Relaxed structures from a DFT study of interstitial H at the 90° Shockley partial in Ge (Fd-3m)

They can include metastable forms and reference structures, such as a clean host or a free molecule. Learned potentials proposed many of the starting structures, and made any amorphous part.

The defect in the dipole's cell (Ge576H, charge +1), relaxed in r2SCAN:
577
Lattice="19.6782 -19.7375 0.0104 21.9969 19.7375 -0.0297 0 0 16.0607" pbc="T T T"
Ge 20.51 -16.855 0.016
Ge 22.79 -16.017 0.014
Ge 15.747 -13.561 0.016
Ge 22.698 -13.56 0.01
Ge 18.064 -12.733 0.015
Ge 24.977 -12.694 0.007
Ge 11.012 -10.29 0.017
Ge 18.026 -10.267 0.011
Ge 24.949 -10.252 0.004
Ge 20.348 -9.45 0.008
Ge 20.374 -6.988 0.008
Ge 27.269 -6.997 -0.004
Ge 15.732 -6.158 0.003
Ge 22.699 -6.167 0.004
Ge 29.576 -6.196 0.017
Ge 8.612 -6.141 0.01
Ge 29.611 -3.75 0.027
Ge 8.528 -3.665 -0.002
Ge 15.831 -3.689 0.003
Ge 22.799 -3.706 0.005
Ge 3.829 -2.877 0.021
Ge 18.202 -2.88 0.003
Ge 25.131 -2.885 -0.004
Ge 18.512 -0.428 0.01
Ge 1.13 0.415 0.032
Ge 20.844 0.415 -0.007
Ge 35.565 2.818 0.026
Ge 7.673 2.918 -0.005
Ge 21.129 2.868 0.007
Ge 14.354 3.02 0.016
Ge 30.623 3.594 0.046
Ge 23.469 3.704 0.018
Ge 37.857 3.712 0.003
Ge 16.656 3.766 0.004
Ge 30.661 6.095 0.02
Ge 16.718 6.202 0.006
Ge 23.604 6.165 -0.002
Ge 33.01 6.942 -0.007
Ge 19.023 7.008 -0.001
Ge 25.948 6.979 0.004
Ge 25.981 9.448 -0.002
Ge 12.159 9.457 -0.014
Ge 19.045 9.456 0.001
Ge 14.457 10.255 0.022
Ge 21.348 10.283 -0.007
Ge 28.315 10.263 0.011
Ge 21.314 12.74 -0.009
Ge 28.29 12.742 -0.005
Ge 16.721 13.505 -0.015
Ge 23.619 13.565 -0.011
Ge 23.523 16.025 -0.013
Ge 18.898 16.832 -0.014
Ge 3.495 -0.413 0.082
Ge 7.949 0.45 0.071
Ge 14.433 12.688 0.057
Ge 31.922 -2.989 0.154
Ge 13.922 0.643 0.274
Ge 32.49 -0.65 0.691
Ge 11.602 0.65 1.304
Ge 34.8 -0.634 1.727
Ge 11.04 3.002 1.84
Ge 12.198 -6.08 1.943
Ge 12.232 -3.576 1.875
Ge 24.332 0.404 1.939
Ge 8.717 7.066 1.937
Ge 17.063 -16.854 2.03
Ge 19.353 -16.013 2.027
Ge 19.242 -13.556 2.02
Ge 26.126 -13.527 1.999
Ge 14.513 -12.792 2.019
Ge 21.543 -12.73 2.015
Ge 14.506 -10.295 2.011
Ge 21.506 -10.274 2.012
Ge 28.378 -10.25 1.982
Ge 16.844 -9.462 2.02
Ge 30.691 -9.496 2.002
Ge 9.841 -9.433 2.026
Ge 23.809 -9.44 2.012
Ge 30.683 -7.078 2.009
Ge 16.876 -6.982 2.022
Ge 23.834 -6.989 2.011
Ge 9.845 -6.923 2.012
Ge 19.221 -6.17 2.017
Ge 26.144 -6.172 2.003
Ge 5.034 -3.687 2.034
Ge 19.324 -3.703 2.021
Ge 26.235 -3.719 2.006
Ge 35.223 -3.023 2.01
Ge 21.673 -2.877 2.01
Ge 28.547 -2.917 2.042
Ge 7.355 -2.825 2.043
Ge 14.676 -2.816 1.988
Ge 28.807 -0.456 1.961
Ge 21.96 -0.422 1.99
Ge 17.485 0.424 2.04
Ge 39.372 0.418 1.989
Ge 4.268 2.886 2.014
Ge 17.709 2.881 2.017
Ge 24.654 2.857 1.994
Ge 34.181 3.533 2
Ge 27.051 3.648 1.989
Ge 20.028 3.707 2.016
Ge 6.511 3.769 1.98
Ge 13.268 3.899 1.996
Ge 27.13 6.129 1.996
Ge 34.169 6.055 1.995
Ge 20.142 6.164 2.007
Ge 13.297 6.304 2.01
Ge 29.492 6.925 2.04
Ge 15.606 7.036 2.014
Ge 22.462 6.997 2.005
Ge 29.51 9.43 2.014
Ge 15.61 9.463 2.025
Ge 22.497 9.458 2.004
Ge 17.902 10.281 2.008
Ge 24.819 10.282 2.003
Ge 17.865 12.724 2.008
Ge 24.794 12.749 2
Ge 20.152 13.555 2.001
Ge 27.115 13.582 2.003
Ge 20.053 16.005 1.993
Ge 22.331 16.846 1.993
Ge 22.02 19.308 2.003
Ge 32.97 -6.284 2.103
Ge 15.173 -0.385 2.085
Ge 4.67 0.435 2.088
Ge 31.716 2.758 2.117
Ge 32.958 -3.861 2.163
Ge 7.084 -0.354 2.197
Ge 31.1 0.351 2.415
Ge 11.737 -0.356 3.607
Ge 35.762 0.351 3.83
Ge 11.129 -2.764 3.91
Ge 38.177 -0.44 3.937
Ge 27.66 0.379 3.936
Ge 9.886 3.854 3.861
Ge 9.873 6.276 3.921
Ge 20.524 -16.851 4.032
Ge 22.8 -16.009 4.032
Ge 15.734 -13.583 4.021
Ge 22.695 -13.559 4.023
Ge 18.054 -12.749 4.023
Ge 24.981 -12.728 4.017
Ge 11.01 -10.301 4.027
Ge 18.025 -10.282 4.021
Ge 24.941 -10.285 4.015
Ge 20.346 -9.46 4.019
Ge 27.233 -9.468 3.998
Ge 13.338 -9.426 4.009
Ge 20.377 -6.999 4.018
Ge 27.234 -7.041 4.009
Ge 13.352 -6.922 3.985
Ge 29.544 -6.31 4.013
Ge 22.697 -6.168 4.016
Ge 8.682 -6.054 4.03
Ge 15.714 -6.13 4.027
Ge 29.571 -3.905 4.026
Ge 36.335 -3.774 4.045
Ge 22.799 -3.712 4.012
Ge 15.787 -3.648 4.034
Ge 8.669 -3.532 4.023
Ge 3.8 -2.887 4.031
Ge 18.181 -2.864 4.029
Ge 25.121 -2.888 4.008
Ge 3.477 -0.423 4.037
Ge 25.346 -0.432 3.983
Ge 1.151 0.424 4.011
Ge 20.868 0.415 4.033
Ge 28.165 2.809 4.033
Ge 35.493 2.822 3.98
Ge 14.286 2.909 3.981
Ge 21.161 2.87 4.013
Ge 7.622 3.016 4.014
Ge 16.596 3.714 4.017
Ge 23.511 3.699 4.002
Ge 37.816 3.686 3.989
Ge 16.695 6.167 4.02
Ge 23.62 6.166 4.005
Ge 33.003 6.927 4.011
Ge 19.005 6.985 4.012
Ge 25.965 6.982 4
Ge 12.159 7.072 4.014
Ge 19.035 9.436 4.011
Ge 12.152 9.49 4.021
Ge 26.002 9.462 4.003
Ge 14.465 10.245 4.042
Ge 21.337 10.271 4.011
Ge 28.34 10.298 4.012
Ge 21.305 12.728 4.009
Ge 28.338 12.794 4.004
Ge 16.718 13.522 4.025
Ge 23.607 13.554 4.005
Ge 23.504 16.011 4
Ge 18.902 16.846 3.999
Ge 18.495 -0.411 4.086
Ge 14.03 0.447 4.063
Ge 30.609 3.577 4.148
Ge 30.649 6.082 4.079
Ge 14.449 12.666 4.077
Ge 31.8 -3.007 4.183
Ge 8.049 0.628 4.301
Ge 31.237 -0.655 4.72
Ge 10.358 0.64 5.342
Ge 28.915 -0.652 5.743
Ge 39.353 0.409 5.942
Ge 10.919 2.982 5.87
Ge 17.03 -16.865 6.028
Ge 19.33 -16.027 6.034
Ge 19.23 -13.567 6.033
Ge 26.125 -13.511 6.039
Ge 14.56 -12.739 6.027
Ge 21.533 -12.742 6.032
Ge 14.531 -10.261 6.013
Ge 21.495 -10.285 6.03
Ge 28.386 -10.26 6
Ge 23.798 -9.46 6.022
Ge 30.684 -9.463 6.037
Ge 9.839 -9.441 6.035
Ge 16.864 -9.446 6.025
Ge 16.892 -6.977 6.022
Ge 23.816 -7.012 6.024
Ge 30.679 -7.042 6.045
Ge 9.844 -6.935 6.033
Ge 19.233 -6.168 6.024
Ge 26.121 -6.209 6.017
Ge 12.192 -6.089 6.009
Ge 26.18 -3.773 6.019
Ge 5.016 -3.709 6.028
Ge 19.339 -3.706 6.023
Ge 12.219 -3.586 5.984
Ge 28.482 -3.028 6.006
Ge 21.687 -2.876 6.021
Ge 35.17 -2.923 6.029
Ge 7.317 -2.822 6.02
Ge 34.893 -0.455 5.953
Ge 21.979 -0.424 6.032
Ge 24.313 0.42 6.01
Ge 4.275 2.899 6.029
Ge 17.695 2.873 6.025
Ge 24.632 2.872 6.019
Ge 13.228 3.743 5.998
Ge 20.025 3.699 6.012
Ge 27.007 3.689 6.014
Ge 34.322 3.667 6.024
Ge 6.523 3.792 6.043
Ge 34.239 6.143 6.011
Ge 13.265 6.189 6.006
Ge 20.14 6.161 6.018
Ge 27.112 6.158 6.019
Ge 8.733 7.045 5.956
Ge 15.572 6.991 6.028
Ge 22.464 6.986 6.013
Ge 29.465 6.969 6.047
Ge 15.592 9.43 6.046
Ge 22.497 9.448 6.015
Ge 29.499 9.457 6.028
Ge 17.894 10.248 6.02
Ge 24.819 10.268 6.011
Ge 17.869 12.69 6.017
Ge 24.789 12.735 6.009
Ge 20.147 13.556 6.014
Ge 27.107 13.562 6.011
Ge 20.059 16.013 6.01
Ge 22.34 16.851 6.008
Ge 22.04 19.318 5.982
Ge 32.977 -6.267 6.089
Ge 32.953 -3.845 6.144
Ge 14.63 -2.814 6.067
Ge 6.803 -0.384 6.129
Ge 4.501 0.432 6.068
Ge 17.313 0.429 6.093
Ge 31.997 2.799 6.134
Ge 14.888 -0.346 6.202
Ge 32.613 0.386 6.434
Ge 10.227 -0.389 7.62
Ge 27.937 0.332 7.842
Ge 10.851 -2.801 7.916
Ge 36.044 0.377 7.924
Ge 9.889 3.842 7.912
Ge 20.51 -16.855 8.044
Ge 22.79 -16.017 8.043
Ge 15.746 -13.561 8.039
Ge 22.698 -13.56 8.039
Ge 18.063 -12.733 8.043
Ge 24.976 -12.694 8.037
Ge 11.013 -10.29 8.044
Ge 18.026 -10.267 8.039
Ge 24.949 -10.252 8.033
Ge 13.35 -9.45 8.023
Ge 20.348 -9.45 8.037
Ge 27.25 -9.436 8.008
Ge 13.378 -6.963 8
Ge 20.375 -6.988 8.038
Ge 27.269 -6.997 8.024
Ge 15.732 -6.158 8.031
Ge 22.699 -6.166 8.033
Ge 29.575 -6.196 8.047
Ge 8.612 -6.141 8.038
Ge 36.324 -3.796 8.012
Ge 8.528 -3.665 8.028
Ge 15.831 -3.689 8.032
Ge 22.8 -3.705 8.033
Ge 18.202 -2.88 8.03
Ge 25.133 -2.885 8.024
Ge 18.512 -0.428 8.037
Ge 25.51 -0.44 7.953
Ge 38.347 -0.438 7.986
Ge 20.843 0.416 8.013
Ge 28.216 2.797 7.97
Ge 35.557 2.818 8.016
Ge 7.674 2.918 8.026
Ge 21.129 2.868 8.024
Ge 14.354 3.02 8.046
Ge 23.469 3.705 8.01
Ge 37.85 3.712 8.02
Ge 16.656 3.766 8.032
Ge 30.661 6.099 8.033
Ge 16.718 6.202 8.035
Ge 23.605 6.166 8.028
Ge 9.866 6.263 7.965
Ge 33.01 6.942 8.015
Ge 12.164 7.037 8.008
Ge 19.023 7.008 8.027
Ge 25.948 6.98 8.024
Ge 25.981 9.449 8.026
Ge 12.159 9.458 8.016
Ge 19.046 9.455 8.031
Ge 21.349 10.283 8.022
Ge 28.315 10.263 8.037
Ge 21.314 12.74 8.021
Ge 28.29 12.742 8.025
Ge 16.72 13.507 8.015
Ge 23.619 13.565 8.018
Ge 23.524 16.025 8.017
Ge 18.896 16.833 8.015
Ge 29.61 -3.751 8.054
Ge 3.829 -2.876 8.051
Ge 3.496 -0.413 8.112
Ge 1.13 0.415 8.062
Ge 7.949 0.45 8.102
Ge 30.628 3.599 8.063
Ge 14.457 10.256 8.054
Ge 14.433 12.688 8.088
Ge 31.918 -2.985 8.185
Ge 13.922 0.643 8.304
Ge 32.48 -0.641 8.715
Ge 11.603 0.65 9.334
Ge 34.794 -0.628 9.755
Ge 12.232 -3.575 9.905
Ge 11.042 3.002 9.871
Ge 26.982 3.665 9.942
Ge 17.059 -16.854 10.05
Ge 19.241 -13.556 10.048
Ge 26.126 -13.527 10.029
Ge 14.523 -12.788 10.047
Ge 21.543 -12.731 10.045
Ge 14.509 -10.291 10.039
Ge 21.506 -10.274 10.041
Ge 28.378 -10.249 10.012
Ge 16.847 -9.461 10.049
Ge 30.691 -9.495 10.032
Ge 23.809 -9.44 10.042
Ge 30.684 -7.077 10.039
Ge 23.834 -6.989 10.04
Ge 9.845 -6.922 10.042
Ge 19.22 -6.172 10.047
Ge 26.146 -6.174 10.032
Ge 12.199 -6.08 9.972
Ge 19.32 -3.705 10.049
Ge 26.234 -3.72 10.034
Ge 35.222 -3.018 10.04
Ge 21.668 -2.882 10.037
Ge 14.677 -2.816 10.017
Ge 28.807 -0.453 9.979
Ge 21.946 -0.426 10.015
Ge 24.317 0.394 9.956
Ge 39.372 0.419 10.016
Ge 4.266 2.887 10.045
Ge 17.71 2.881 10.044
Ge 24.601 2.852 10.009
Ge 34.234 3.54 10.014
Ge 20.03 3.707 10.038
Ge 6.51 3.769 10.01
Ge 13.27 3.898 10.027
Ge 27.123 6.144 10.028
Ge 34.18 6.063 10.015
Ge 20.14 6.164 10.036
Ge 13.298 6.303 10.04
Ge 15.607 7.035 10.044
Ge 22.459 6.998 10.032
Ge 8.717 7.067 9.967
Ge 29.508 9.434 10.044
Ge 22.497 9.459 10.033
Ge 17.903 10.28 10.038
Ge 24.818 10.283 10.03
Ge 17.865 12.724 10.036
Ge 24.794 12.75 10.03
Ge 20.152 13.555 10.03
Ge 27.115 13.582 10.032
Ge 20.054 16.005 10.022
Ge 22.331 16.847 10.022
Ge 22.02 19.309 10.032
Ge 19.35 -16.013 10.053
Ge 9.842 -9.432 10.053
Ge 16.875 -6.981 10.051
Ge 32.97 -6.281 10.134
Ge 5.034 -3.687 10.065
Ge 28.551 -2.919 10.073
Ge 7.355 -2.825 10.073
Ge 15.174 -0.384 10.114
Ge 4.67 0.435 10.118
Ge 17.487 0.424 10.067
Ge 31.793 2.747 10.091
Ge 29.494 6.927 10.051
Ge 15.611 9.462 10.056
Ge 32.956 -3.856 10.192
Ge 7.084 -0.354 10.227
Ge 31.101 0.359 10.457
Ge 11.739 -0.356 11.637
Ge 11.13 -2.764 11.94
Ge 35.767 0.347 11.858
Ge 9.887 3.854 11.892
Ge 24.981 -12.728 12.047
Ge 24.941 -10.285 12.045
Ge 20.344 -9.465 12.049
Ge 27.233 -9.467 12.028
Ge 13.351 -9.415 12.039
Ge 20.37 -7.006 12.049
Ge 27.235 -7.04 12.04
Ge 13.356 -6.913 12.016
Ge 29.545 -6.309 12.044
Ge 22.688 -6.182 12.047
Ge 22.777 -3.73 12.042
Ge 25.096 -2.927 12.038
Ge 25.274 -0.481 12.012
Ge 38.182 -0.44 11.966
Ge 27.592 0.267 11.96
Ge 1.151 0.425 12.041
Ge 35.515 2.819 12.011
Ge 14.29 2.908 12.011
Ge 21.147 2.869 12.043
Ge 7.621 3.017 12.044
Ge 16.601 3.713 12.048
Ge 23.491 3.703 12.032
Ge 37.831 3.688 12.019
Ge 16.696 6.166 12.05
Ge 23.61 6.17 12.035
Ge 9.873 6.277 11.951
Ge 19.005 6.985 12.042
Ge 25.954 6.987 12.03
Ge 33.046 6.958 12.04
Ge 12.16 7.071 12.044
Ge 19.035 9.436 12.041
Ge 25.999 9.467 12.033
Ge 21.337 10.271 12.042
Ge 28.339 10.298 12.043
Ge 21.305 12.728 12.038
Ge 28.338 12.796 12.035
Ge 23.607 13.554 12.035
Ge 23.503 16.011 12.03
Ge 18.904 16.845 12.028
Ge 20.519 -16.85 12.061
Ge 22.796 -16.009 12.062
Ge 15.738 -13.582 12.051
Ge 22.694 -13.559 12.053
Ge 18.056 -12.75 12.053
Ge 11.022 -10.275 12.058
Ge 18.024 -10.284 12.051
Ge 8.683 -6.053 12.061
Ge 15.718 -6.126 12.057
Ge 29.573 -3.903 12.059
Ge 36.337 -3.774 12.072
Ge 15.787 -3.646 12.065
Ge 8.67 -3.531 12.054
Ge 3.8 -2.887 12.062
Ge 18.18 -2.864 12.059
Ge 3.477 -0.423 12.067
Ge 18.492 -0.411 12.116
Ge 14.032 0.447 12.093
Ge 20.864 0.414 12.063
Ge 27.738 2.7 12.051
Ge 30.678 6.166 12.109
Ge 12.153 9.49 12.052
Ge 14.465 10.244 12.071
Ge 14.449 12.666 12.106
Ge 16.719 13.522 12.054
Ge 31.8 -3.002 12.215
H 29.43 3.015 12.179
Ge 31.014 3.71 12.191
Ge 8.049 0.628 12.331
Ge 31.227 -0.647 12.757
Ge 10.358 0.64 13.372
Ge 28.907 -0.648 13.79
Ge 10.921 2.982 13.9
Ge 14.535 -10.255 14.046
Ge 28.386 -10.259 14.031
Ge 26.122 -6.211 14.049
Ge 12.193 -6.088 14.041
Ge 12.219 -3.585 14.015
Ge 28.482 -3.03 14.039
Ge 34.907 -0.462 13.983
Ge 39.354 0.409 13.973
Ge 13.23 3.743 14.028
Ge 13.266 6.188 14.036
Ge 20.137 6.16 14.05
Ge 27.103 6.171 14.046
Ge 8.733 7.046 13.986
Ge 22.461 6.986 14.047
Ge 22.496 9.449 14.046
Ge 24.818 10.268 14.045
Ge 17.869 12.69 14.047
Ge 24.788 12.735 14.04
Ge 20.148 13.555 14.044
Ge 27.107 13.562 14.042
Ge 20.059 16.013 14.04
Ge 22.34 16.851 14.039
Ge 22.042 19.318 14.012
Ge 17.03 -16.865 14.065
Ge 19.33 -16.027 14.067
Ge 19.229 -13.567 14.066
Ge 26.124 -13.511 14.069
Ge 14.573 -12.732 14.06
Ge 21.533 -12.742 14.063
Ge 21.494 -10.286 14.061
Ge 23.798 -9.46 14.053
Ge 30.685 -9.463 14.067
Ge 9.84 -9.439 14.069
Ge 16.868 -9.443 14.057
Ge 16.892 -6.975 14.054
Ge 23.815 -7.013 14.056
Ge 30.68 -7.042 14.076
Ge 9.844 -6.933 14.065
Ge 32.978 -6.267 14.118
Ge 19.233 -6.169 14.055
Ge 26.177 -3.775 14.053
Ge 5.016 -3.709 14.058
Ge 19.335 -3.708 14.055
Ge 21.681 -2.881 14.054
Ge 35.177 -2.929 14.06
Ge 7.317 -2.822 14.05
Ge 14.631 -2.814 14.098
Ge 21.966 -0.428 14.067
Ge 4.501 0.433 14.098
Ge 17.315 0.429 14.126
Ge 24.299 0.41 14.051
Ge 4.273 2.9 14.059
Ge 17.696 2.873 14.059
Ge 24.576 2.868 14.065
Ge 20.026 3.699 14.051
Ge 26.935 3.705 14.117
Ge 34.393 3.682 14.074
Ge 6.522 3.793 14.073
Ge 34.252 6.156 14.052
Ge 15.572 6.99 14.059
Ge 29.466 6.968 14.098
Ge 15.593 9.43 14.075
Ge 29.497 9.459 14.059
Ge 17.894 10.248 14.05
Ge 32.957 -3.844 14.173
Ge 6.803 -0.384 14.159
Ge 14.889 -0.346 14.233
Ge 32.092 2.794 14.248
Ge 32.63 0.364 14.47
Ge 10.227 -0.389 15.65
Ge 10.851 -2.801 15.947
Ge 27.931 0.333 15.886
Ge 9.889 3.842 15.941
Ge 27.251 -9.436 16.039
Ge 13.378 -6.962 16.032
Ge 36.327 -3.799 16.044
Ge 25.506 -0.441 15.992
Ge 38.35 -0.438 16.017
Ge 36.047 0.377 15.959
Ge 28.211 2.795 16.022
Ge 9.865 6.263 15.995
Ge 12.164 7.037 16.039
Ge 13.35 -9.45 16.055
